Relaxed surfaces of Zr2Ni3Si (P63/mmc)

Miller indices refer to the conventional cell with roughly a = 5.0 Å, c = 7.8 Å. A slab's termination, or an adsorbate's site, needn't be the most stable one. Unless it was free, the lattice is the bulk crystal's, which may come from another functional.

A (10-10) slab (12 Ni, 4 Si and 8 Zr atoms), relaxed in RPBE:
24
Lattice="5.0711 0 0 0 7.8695 0 0 0 22.3334" pbc="T T F"
Zr 0 4.333 7.524
Zr 0 7.471 7.524
Ni 2.536 5.902 7.564
Ni 1.223 1.967 8.337
Ni 3.848 1.967 8.337
Si 2.536 3.936 8.95
Si 2.536 7.868 8.95
Ni 1.243 5.902 9.682
Ni 3.828 5.902 9.682
Zr 0 0.415 10.417
Zr 0 3.519 10.417
Ni 2.536 1.967 10.474
Zr 2.536 4.35 11.916
Ni 0 5.902 11.859
Zr 2.536 7.454 11.916
Ni 1.292 1.967 12.652
Ni 3.779 1.967 12.652
Si 0 0.002 13.383
Si 0 3.933 13.383
Ni 1.312 5.902 13.997
Ni 3.759 5.902 13.997
Zr 2.536 0.399 14.81
Ni 0 1.967 14.77
Zr 2.536 3.536 14.81

A (10-10) slab with H added as an adsorbate (1 H, 12 Ni, 4 Si and 8 Zr atoms), relaxed in RPBE with the first 12 atoms held:
25
Lattice="5.0711 0 0 0 7.8695 0 0 0 22.3334" pbc="T T F"
Zr 0 4.333 6.274
Ni 2.536 5.902 6.314
Zr 0 7.471 6.274
Ni 1.223 1.967 7.087
Ni 3.848 1.967 7.087
Si 2.536 3.936 7.7
Si 2.536 7.868 7.7
Ni 1.243 5.902 8.432
Ni 3.828 5.902 8.432
Zr 0 0.415 9.167
Ni 2.536 1.967 9.224
Zr 0 3.519 9.167
Ni 5.066 5.903 10.6
Zr 2.52 4.355 10.659
Zr 2.52 7.451 10.659
Ni 1.257 1.968 11.355
Ni 3.753 1.968 11.492
Si 5.044 3.943 12.133
Si 5.044 7.863 12.133
Ni 1.299 5.903 12.736
Ni 3.745 5.903 12.73
Zr 2.455 0.383 13.546
Ni 0.07 1.968 13.544
Zr 2.456 3.556 13.546
H 1.307 1.97 14.664

A (10-10) slab with H added as an adsorbate (1 H, 12 Ni, 4 Si and 8 Zr atoms), relaxed in RPBE with the first 12 atoms held:
25
Lattice="5.0711 0 0 0 7.8695 0 0 0 22.3334" pbc="T T F"
Zr 0 4.333 6.274
Ni 2.536 5.902 6.314
Zr 0 7.471 6.274
Ni 1.223 1.967 7.087
Ni 3.848 1.967 7.087
Si 2.536 3.936 7.7
Si 2.536 7.868 7.7
Ni 1.243 5.902 8.432
Ni 3.828 5.902 8.432
Zr 0 0.415 9.167
Ni 2.536 1.967 9.224
Zr 0 3.519 9.167
Ni 0 5.902 10.601
Zr 2.536 4.358 10.666
Zr 2.536 7.446 10.666
Ni 1.291 1.967 11.385
Ni 3.78 1.967 11.385
Si 0 3.941 12.165
Si 0 7.863 12.165
Ni 1.315 5.902 12.728
Ni 3.756 5.902 12.728
Ni 0 1.967 13.472
Zr 2.536 0.433 13.571
Zr 2.536 3.502 13.571
H 2.536 1.967 14.943

A (10-10) slab with H added as an adsorbate (1 H, 12 Ni, 4 Si and 8 Zr atoms), relaxed in RPBE with the first 12 atoms held:
25
Lattice="5.0711 0 0 0 7.8695 0 0 0 22.3334" pbc="T T F"
Zr 0 4.333 6.274
Ni 2.536 5.902 6.314
Zr 0 7.471 6.274
Ni 1.223 1.967 7.087
Ni 3.848 1.967 7.087
Si 2.536 3.936 7.7
Si 2.536 7.868 7.7
Ni 1.243 5.902 8.432
Ni 3.828 5.902 8.432
Zr 0 0.415 9.167
Ni 2.536 1.967 9.224
Zr 0 3.519 9.167
Ni 0 5.902 10.598
Zr 2.536 4.349 10.664
Zr 2.536 7.456 10.665
Ni 1.293 1.967 11.424
Ni 3.778 1.967 11.424
Si 0 3.941 12.119
Si 0 7.862 12.118
Ni 1.313 5.902 12.732
Ni 3.758 5.902 12.732
Ni 0 1.965 13.544
Zr 2.536 0.363 13.558
Zr 2.536 3.572 13.556
H 0 1.947 15.067
